Relaxed surfaces of Ni3RhGa4 (P4/mmm)

Miller indices refer to the conventional cell with roughly a = 2.9 Å, c = 11.5 Å. A slab's termination, or an adsorbate's site, needn't be the most stable one. Unless it was free, the lattice is the bulk crystal's, which may come from another functional.

A (104) slab (20 Ga, 15 Ni and 5 Rh atoms), relaxed in PBEsol:
40
Lattice="2.9196 0 0 0 16.3954 0 0 0 22.7054" pbc="T T F"
Ga 1.46 2.046 7.052
Ga 1.46 6.27 7.076
Ga 1.46 14.333 7.089
Ga 1.46 10.295 7.169
Rh 0 4.175 7.323
Ni 0 16.377 7.314
Ni 0 8.284 7.427
Ni 0 12.319 7.409
Ga 1.46 16.304 9.213
Ga 1.46 4.169 9.32
Ni 0 6.23 9.345
Ga 1.46 8.228 9.319
Ga 1.46 12.259 9.305
Ni 0 14.297 9.296
Rh 0 2.028 9.358
Ni 0 10.263 9.394
Ni 0 4.051 11.347
Ga 1.46 6.062 11.33
Ga 1.46 14.143 11.281
Ga 1.46 2.01 11.425
Ni 0 8.077 11.353
Ga 1.46 10.092 11.375
Ni 0 12.103 11.358
Rh 0 16.275 11.353
Ni 0 5.891 13.311
Rh 0 14.125 13.347
Ni 0 1.857 13.409
Ga 1.46 3.895 13.4
Ga 1.46 7.926 13.387
Ni 0 9.924 13.36
Ga 1.46 11.985 13.386
Ga 1.46 16.246 13.492
Ni 0 3.835 15.296
Ni 0 7.869 15.278
Rh 0 11.979 15.383
Ni 0 16.172 15.391
Ga 1.46 5.859 15.536
Ga 1.46 1.821 15.616
Ga 1.46 9.884 15.63
Ga 1.46 14.108 15.654

A (110) slab (20 Ga, 15 Ni and 5 Rh atoms), relaxed in PBEsol:
40
Lattice="4.1289 0 0 0 11.5076 0 0 0 22.5979" pbc="T T F"
Ga 2.064 4.232 6.963
Ga 2.064 7.276 6.963
Ga 2.064 1.412 7.063
Ga 2.064 10.095 7.063
Rh 0 5.754 7.208
Ni 0 0 7.306
Ni 0 2.813 7.286
Ni 0 8.695 7.286
Ga 0 1.414 9.248
Ga 0 4.234 9.196
Ga 0 7.273 9.196
Ga 0 10.094 9.248
Ni 2.064 0 9.293
Ni 2.064 2.827 9.278
Rh 2.064 5.754 9.269
Ni 2.064 8.68 9.278
Ni 0 0 11.299
Ga 2.064 1.412 11.299
Ni 0 2.843 11.299
Ga 2.064 4.219 11.299
Rh 0 5.754 11.299
Ga 2.064 7.289 11.299
Ni 0 8.664 11.299
Ga 2.064 10.096 11.299
Ni 2.064 0 13.305
Ga 0 1.414 13.35
Ni 2.064 2.827 13.32
Rh 2.064 5.754 13.329
Ni 2.064 8.68 13.32
Ga 0 10.094 13.35
Ga 0 4.234 13.402
Ga 0 7.273 13.402
Ni 0 0 15.292
Ni 0 2.813 15.312
Ni 0 8.695 15.312
Rh 0 5.754 15.39
Ga 2.064 1.412 15.534
Ga 2.064 10.095 15.534
Ga 2.064 4.232 15.635
Ga 2.064 7.276 15.635

A (103) slab (40 Ga, 30 Ni and 10 Rh atoms), relaxed in PBEsol with the first 30 atoms held:
80
Lattice="5.8392 0 0 0 14.4617 0 0 0 25.956" pbc="T T F"
Rh 0 2.81 10.968
Rh 2.92 2.81 10.968
Ga 1.46 0.687 11.187
Ga 4.379 0.687 11.187
Ni 0 13.165 11.511
Ni 2.92 13.165 11.511
Ga 1.46 11.156 11.816
Ga 4.379 11.156 11.816
Ni 0 9.157 12.13
Ni 2.92 9.157 12.13
Ga 1.46 7.158 12.443
Ga 4.379 7.158 12.443
Ni 0 5.149 12.748
Ni 2.92 5.149 12.748
Ga 1.46 3.165 13.073
Ga 4.379 3.165 13.073
Rh 0 1.042 13.291
Rh 2.92 1.042 13.291
Ga 1.46 13.381 13.51
Ga 4.379 13.381 13.51
Ni 0 11.396 13.834
Ni 2.92 11.396 13.834
Ga 1.46 9.387 14.14
Ga 4.379 9.387 14.14
Ni 0 7.389 14.453
Ni 2.92 7.389 14.453
Ga 1.46 5.39 14.766
Ga 4.379 5.39 14.766
Ni 0 3.381 15.072
Ni 2.92 3.381 15.072
Ga 1.46 14.361 7.341
Ga 1.46 10.468 7.627
Ga 4.379 10.538 7.689
Ni 0.105 12.432 7.721
Ni 2.815 12.432 7.721
Ga 4.379 6.654 8.146
Ga 1.46 6.658 8.166
Ni 2.93 8.63 8.254
Ni 5.829 8.63 8.254
Ga 1.46 2.585 8.674
Ga 4.379 2.579 8.699
Rh 2.92 4.67 8.721
Rh 5.839 4.67 8.721
Ni 2.924 0.598 9.178
Ni 5.834 0.598 9.178
Ga 4.379 13.036 9.397
Ga 1.46 12.898 9.606
Ni 2.952 10.924 9.874
Ni 5.807 10.924 9.874
Ga 1.46 8.932 10.124
Ga 4.379 8.897 10.134
Ni 0.013 6.945 10.46
Ni 2.907 6.945 10.46
Ga 1.46 4.935 10.722
Ga 4.379 4.942 10.72
Ga 1.46 1.382 15.394
Ga 4.379 1.386 15.392
Rh 2.923 13.736 15.558
Rh 5.836 13.736 15.558
Ga 1.46 11.626 15.856
Ga 4.379 11.597 15.868
Ni 0.037 9.606 16.106
Ni 2.882 9.606 16.106
Ga 4.379 7.648 16.354
Ga 1.46 7.51 16.569
Ni 0.009 5.489 16.757
Ni 2.91 5.489 16.757
Ni 0 1.566 17.294
Ni 2.919 1.566 17.294
Ga 4.379 3.543 17.305
Ga 1.46 3.555 17.277
Rh 0.003 11.979 17.841
Rh 2.916 11.979 17.841
Ga 4.379 14.08 17.84
Ga 1.46 14.083 17.852
Ni 3.033 8.094 18.253
Ni 5.726 8.094 18.253
Ga 1.46 9.977 18.392
Ga 4.379 10.049 18.497
Ga 4.379 6.156 18.599

A (111) slab (48 Ga, 36 Ni and 12 Rh atoms), relaxed in PBEsol:
96
Lattice="8.2579 0 0 2.0645 11.6913 0 0 0 26.5322" pbc="T T F"
Rh 8.259 6.023 7.328
Ga 2.086 7.259 7.406
Ga 6.173 7.255 7.406
Ga 2.072 10.021 7.84
Ga 6.186 10.028 7.843
Ni 4.132 8.694 7.918
Ni 8.256 8.725 7.912
Ga 4.13 1.048 8.312
Ga 8.257 1.034 8.305
Ni 8.256 11.321 8.385
Ni 4.131 11.356 8.366
Ga 8.256 3.816 8.527
Ga 4.131 3.782 8.686
Ni 2.058 2.34 8.778
Ni 6.198 2.314 8.784
Rh 2.093 5.201 9.164
Rh 6.166 5.196 9.164
Ga 4.13 6.687 9.22
Ga 8.257 6.834 9.532
Ni 2.139 8.189 9.786
Ni 6.118 8.196 9.78
Ga 4.129 9.634 10.072
Ga 8.256 9.583 10.075
Ni 2.062 10.998 10.296
Ni 6.193 11.011 10.315
Ga 2.06 0.695 10.533
Ga 6.197 0.678 10.549
Ni 8.254 2.106 10.653
Ni 4.132 2.049 10.773
Ga 2.058 3.419 10.932
Ga 6.199 3.417 10.931
Rh 4.129 4.899 11.202
Rh 8.257 4.916 11.25
Ga 2.079 6.397 11.421
Ga 6.179 6.4 11.417
Ni 4.126 7.77 11.668
Ni 8.262 7.775 11.777
Ga 2.074 9.206 12.004
Ga 6.184 9.201 11.995
Ni 8.259 10.602 12.305
Ni 4.128 10.67 12.308
Ga 8.249 0.347 12.497
Ga 4.138 0.32 12.561
Ni 2.081 1.73 12.824
Ni 6.179 1.736 12.825
Ga 4.13 3.075 13.028
Ga 8.258 3.066 12.99
Rh 2.079 4.564 13.265
Rh 6.179 4.575 13.267
Ga 4.128 6.065 13.504
Ga 8.258 6.074 13.542
Ni 2.079 7.404 13.707
Ni 6.177 7.409 13.708
Ga 4.119 8.82 13.971
Ga 8.266 8.793 14.035
Ni 2.064 10.229 14.228
Ni 6.194 10.161 14.224
Ga 4.138 11.63 14.537
Ga 8.249 11.624 14.528
Ni 8.254 1.364 14.755
Ni 4.131 1.369 14.864
Ga 2.079 2.74 15.115
Ga 6.179 2.743 15.112
Rh 4.129 4.24 15.33
Rh 8.259 4.224 15.282
Ga 2.059 5.722 15.601
Ga 6.2 5.72 15.601
Ni 4.126 7.09 15.759
Ni 8.261 7.033 15.88
Ga 6.198 8.444 15.999
Ga 2.061 8.462 15.983
Ni 4.129 9.82 16.218
Ni 8.26 9.832 16.236
Ga 2.066 11.248 16.457
Ga 6.194 11.197 16.46
Ni 6.118 0.95 16.746
Ni 2.14 0.943 16.752
Ga 8.259 2.305 17
Ga 4.128 2.453 17.312
Rh 2.092 3.943 17.368
Rh 6.165 3.938 17.368
Ni 2.06 6.825 17.749
Ga 4.127 5.358 17.846
Ni 6.199 6.799 17.755
Ga 8.259 5.324 18.005
Ni 2.066 9.51 18.147
Ga 4.128 8.091 18.22
Ga 8.259 8.105 18.227
Ni 6.192 9.474 18.166
Ni 4.126 0.446 18.614
Ni 8.26 0.414 18.621
Ga 4.137 10.802 18.689
Ga 8.25 10.809 18.692
Ga 2.085 1.884 19.126
Ga 6.171 1.881 19.126
Rh 8.256 3.117 19.204
